Relaxed structures from a DFT study of Al vacancy in Al8Mo3 (C2/m)

They can include metastable forms and reference structures, such as a clean host or a free molecule. Learned potentials proposed many of the starting structures, and made any amorphous part.

A periodic cell (Al71Mo27), relaxed in r2SCAN:
98
Lattice="0 10.8969 0 7.2788 0 9.8477 6.4837 -5.4485 -9.8477" pbc="T T T"
Al 5.791 -3.633 -8.079
Al 5.82 0.006 -8.068
Al 5.82 3.625 -8.068
Al 7.695 -1.807 -7.122
Al 7.726 1.815 -7.087
Al 7.695 5.438 -7.122
Mo 4.977 -1.817 -6.487
Mo 4.973 1.815 -6.476
Mo 4.977 5.448 -6.487
Al 6.821 -3.633 -5.339
Al 6.83 -0.005 -5.332
Al 6.829 3.636 -5.332
Al 8.836 -1.819 -4.526
Al 4.246 0 -4.51
Al 8.835 1.815 -4.531
Al 4.245 3.631 -4.51
Al 8.836 5.45 -4.526
Al 4.242 7.264 -4.515
Mo 10.685 -3.633 -3.372
Mo 6.091 -1.82 -3.373
Mo 10.683 -0.004 -3.36
Mo 6.085 1.815 -3.36
Mo 10.682 3.635 -3.36
Mo 6.091 5.451 -3.374
Al 7.977 -3.633 -2.74
Al 3.396 -1.818 -2.724
Al 7.977 0.001 -2.735
Al 3.389 1.815 -2.716
Al 7.977 3.63 -2.735
Al 3.397 5.448 -2.724
Al 9.877 -1.819 -1.772
Al 5.288 -0.004 -1.758
Al 9.884 1.815 -1.768
Al 5.288 3.635 -1.758
Al 9.877 5.45 -1.772
Al 5.292 7.264 -1.743
Al 11.848 -3.633 -0.887
Al 7.248 -1.821 -0.889
Al 2.671 -0.016 -0.867
Al 11.851 0.002 -0.887
Al 7.251 1.815 -0.882
Al 2.671 3.647 -0.868
Al 11.851 3.629 -0.887
Al 7.248 5.452 -0.889
Al 2.713 7.264 -0.876
Mo 9.18 -3.633 -0.009
Mo 4.598 -1.794 -0.034
Mo 9.177 0 -0.002
Mo 4.583 1.815 0.014
Mo 0.001 3.632 0.001
Mo 9.177 3.631 -0.002
Mo 4.598 5.425 -0.034
Mo 0.011 7.264 0.002
Mo 0.001 10.895 0.002
Al 11.098 -1.813 0.887
Al 6.491 -0.009 0.89
Al 1.931 1.815 0.89
Al 11.103 1.815 0.893
Al 6.491 3.64 0.89
Al 11.098 5.444 0.887
Al 2 5.52 0.926
Al 6.419 7.264 0.873
Al 2 9.008 0.926
Al 8.441 -1.823 1.75
Al 8.441 5.454 1.75
Al 3.878 -0.05 1.771
Al 8.464 1.815 1.767
Al 3.877 3.681 1.771
Al 10.366 -0.004 2.726
Al 5.772 1.815 2.719
Al 10.366 3.635 2.726
Al 5.714 5.503 2.683
Al 10.361 7.264 2.718
Al 5.714 9.025 2.683
Mo 7.656 7.264 3.349
Mo 7.665 -0.005 3.363
Mo 3.089 1.815 3.36
Mo 7.665 3.636 3.363
Mo 3.066 5.444 3.42
Mo 3.067 9.083 3.42
Al 9.506 -1.819 4.505
Al 4.928 -0.013 4.497
Al 9.508 1.815 4.507
Al 4.928 3.644 4.497
Al 9.505 5.45 4.505
Al 4.879 7.263 4.486
Al 6.934 1.816 5.332
Al 6.93 5.452 5.319
Al 6.931 9.076 5.319
Mo 8.783 -0.002 6.482
Mo 8.783 3.633 6.482
Mo 8.782 7.264 6.473
Al 6.09 -0.005 7.118
Al 6.09 3.636 7.118
Al 6.085 7.264 7.107
Al 7.992 1.815 8.088
Al 8.004 5.454 8.094
Al 8.004 9.073 8.094

A periodic cell (Al71Mo27), relaxed in r2SCAN:
98
Lattice="0 10.8969 0 7.2788 0 9.8477 6.4837 -5.4485 -9.8477" pbc="T T T"
Mo 6.482 -5.448 -9.847
Mo 6.482 -1.817 -9.847
Al 5.777 -3.632 -8.084
Al 5.774 -0.001 -8.076
Al 5.774 3.633 -8.076
Al 7.681 -1.823 -7.117
Al 7.689 1.816 -7.111
Al 7.681 5.455 -7.117
Mo 4.979 -1.823 -6.479
Mo 4.986 1.816 -6.462
Mo 4.979 5.455 -6.479
Al 6.83 -3.632 -5.32
Al 6.825 -0.033 -5.338
Al 6.825 3.665 -5.338
Al 8.817 -1.767 -4.469
Al 4.241 -0.028 -4.512
Al 8.842 1.816 -4.491
Al 4.241 3.66 -4.512
Al 8.817 5.399 -4.469
Al 4.243 7.264 -4.5
Mo 6.042 1.816 -3.513
Mo 10.674 -3.632 -3.37
Mo 6.088 -1.8 -3.353
Mo 10.681 0.015 -3.357
Mo 10.681 3.618 -3.357
Mo 6.088 5.432 -3.353
Al 7.966 -3.632 -2.722
Al 3.402 -1.805 -2.713
Al 3.384 1.816 -2.733
Al 3.402 5.437 -2.713
Al 7.935 0.125 -2.603
Al 7.935 3.507 -2.603
Al 9.857 -1.813 -1.78
Al 9.857 5.445 -1.78
Al 5.299 7.264 -1.763
Al 5.352 0.09 -1.748
Al 9.838 1.816 -1.707
Al 5.352 3.542 -1.748
Al 11.835 -3.632 -0.892
Al 7.253 -1.787 -0.874
Al 2.667 0.008 -0.893
Al 11.841 -0.002 -0.881
Al 2.667 3.624 -0.893
Al 11.841 3.635 -0.881
Al 7.253 5.419 -0.874
Al 2.674 7.264 -0.887
Mo 9.171 -3.632 -0.003
Mo 4.585 -1.802 -0.014
Mo 9.233 -0.043 0.025
Mo 4.494 1.816 0.016
Mo 9.233 3.675 0.025
Mo 4.585 5.434 -0.014
Mo 0.014 7.264 0.006
Al 6.562 0.179 0.749
Al 6.563 3.453 0.749
Al 11.089 -1.819 0.885
Al 1.917 1.816 0.888
Al 11.103 1.816 0.885
Al 1.924 5.443 0.885
Al 11.089 5.451 0.885
Al 6.503 7.264 0.865
Al 1.924 9.086 0.885
Al 8.504 1.816 1.724
Al 8.446 -1.811 1.752
Al 3.901 0.004 1.778
Al 3.901 3.628 1.778
Al 8.446 5.443 1.752
Al 3.904 7.265 1.763
Al 10.372 -0.007 2.713
Al 5.784 1.816 2.714
Al 10.372 3.639 2.713
Al 5.798 5.402 2.666
Al 10.361 7.264 2.728
Al 5.798 9.127 2.666
Mo 7.675 0.013 3.356
Mo 3.072 1.816 3.386
Mo 7.674 3.619 3.356
Mo 3.083 5.448 3.365
Mo 7.657 7.264 3.353
Mo 3.083 9.081 3.365
Al 9.508 -1.817 4.508
Al 4.917 -0.01 4.51
Al 9.498 1.816 4.5
Al 4.917 3.642 4.51
Al 9.508 5.449 4.508
Al 4.942 7.264 4.484
Al 6.929 1.816 5.327
Al 6.931 5.45 5.324
Al 6.931 9.079 5.324
Mo 8.773 -0.003 6.474
Mo 8.773 3.635 6.474
Mo 8.786 7.264 6.482
Al 6.078 -0.006 7.114
Al 6.078 3.638 7.114
Al 6.081 7.264 7.12
Al 7.976 1.816 8.073
Al 7.979 5.448 8.079
Al 7.979 9.081 8.079

A periodic cell (Al71Mo27), relaxed in r2SCAN:
98
Lattice="0 10.8969 0 7.2788 0 9.8477 6.4837 -5.4485 -9.8477" pbc="T T T"
Mo 6.474 -1.802 -9.832
Mo 6.474 5.433 -9.832
Al 5.795 -3.633 -8.071
Al 5.822 0.079 -8.038
Al 5.822 3.552 -8.038
Al 7.69 -1.789 -7.146
Al 7.69 5.42 -7.146
Mo 4.981 -1.8 -6.491
Mo 4.981 5.432 -6.491
Mo 4.897 1.816 -6.374
Al 6.833 -3.633 -5.36
Al 6.872 0.024 -5.39
Al 6.872 3.607 -5.39
Al 8.864 1.816 -4.601
Al 8.834 -1.832 -4.527
Al 4.242 -0.052 -4.501
Al 4.242 3.683 -4.501
Al 8.834 5.463 -4.527
Al 4.251 7.264 -4.521
Mo 10.685 -3.633 -3.361
Mo 6.097 -1.815 -3.38
Mo 10.683 -0.002 -3.368
Mo 6.08 1.816 -3.446
Mo 10.683 3.633 -3.368
Mo 6.097 5.446 -3.38
Al 7.984 0.004 -2.758
Al 7.984 3.628 -2.758
Al 7.986 -3.633 -2.737
Al 3.391 -1.827 -2.72
Al 3.367 1.816 -2.708
Al 3.391 5.458 -2.72
Al 9.882 -1.814 -1.771
Al 5.289 0 -1.786
Al 9.871 1.816 -1.786
Al 5.289 3.631 -1.786
Al 9.882 5.445 -1.771
Al 5.293 7.264 -1.775
Al 11.844 -3.633 -0.877
Al 7.254 -1.814 -0.897
Al 11.838 0.006 -0.891
Al 7.246 1.816 -0.907
Al 11.838 3.625 -0.891
Al 7.254 5.445 -0.897
Al 2.663 7.264 -0.88
Al 2.651 -0.054 -0.846
Al 2.651 3.685 -0.846
Mo 9.176 -3.633 -0.008
Mo 9.165 0.003 -0.012
Mo 4.582 1.816 -0.017
Mo 9.165 3.628 -0.012
Mo 4.596 5.455 -0.006
Mo 4.596 9.073 -0.006
Al 11.106 -1.8 0.89
Al 6.505 0.001 0.878
Al 1.914 1.816 0.88
Al 11.093 1.816 0.894
Al 6.505 3.631 0.878
Al 11.106 5.431 0.89
Al 6.503 7.264 0.885
Al 1.887 5.594 1
Al 1.887 8.934 1
Al 8.475 -1.815 1.76
Al 3.88 -0.006 1.753
Al 8.478 1.816 1.763
Al 3.88 3.637 1.753
Al 8.475 5.446 1.76
Al 3.873 7.264 1.822
Al 10.36 -0.001 2.734
Al 5.779 1.815 2.727
Al 10.36 3.632 2.734
Al 5.779 5.44 2.73
Al 10.371 7.264 2.721
Al 5.779 9.088 2.73
Mo 3.076 1.816 3.345
Mo 7.67 0.001 3.356
Mo 7.67 3.63 3.356
Mo 3.136 5.402 3.388
Mo 7.677 7.264 3.355
Mo 3.136 9.126 3.388
Al 9.507 -1.822 4.508
Al 4.924 0.001 4.496
Al 9.516 1.816 4.515
Al 4.924 3.63 4.496
Al 9.507 5.453 4.508
Al 4.934 7.264 4.494
Al 6.933 1.816 5.333
Al 6.937 5.448 5.335
Al 6.937 9.08 5.335
Mo 8.787 -0.004 6.494
Mo 8.787 3.635 6.494
Mo 8.789 7.264 6.483
Al 6.086 0.001 7.117
Al 6.086 3.631 7.117
Al 6.082 7.264 7.122
Al 7.982 1.816 8.101
Al 7.98 5.447 8.083
Al 7.98 9.081 8.083
Mo 7.239 7.264 9.792
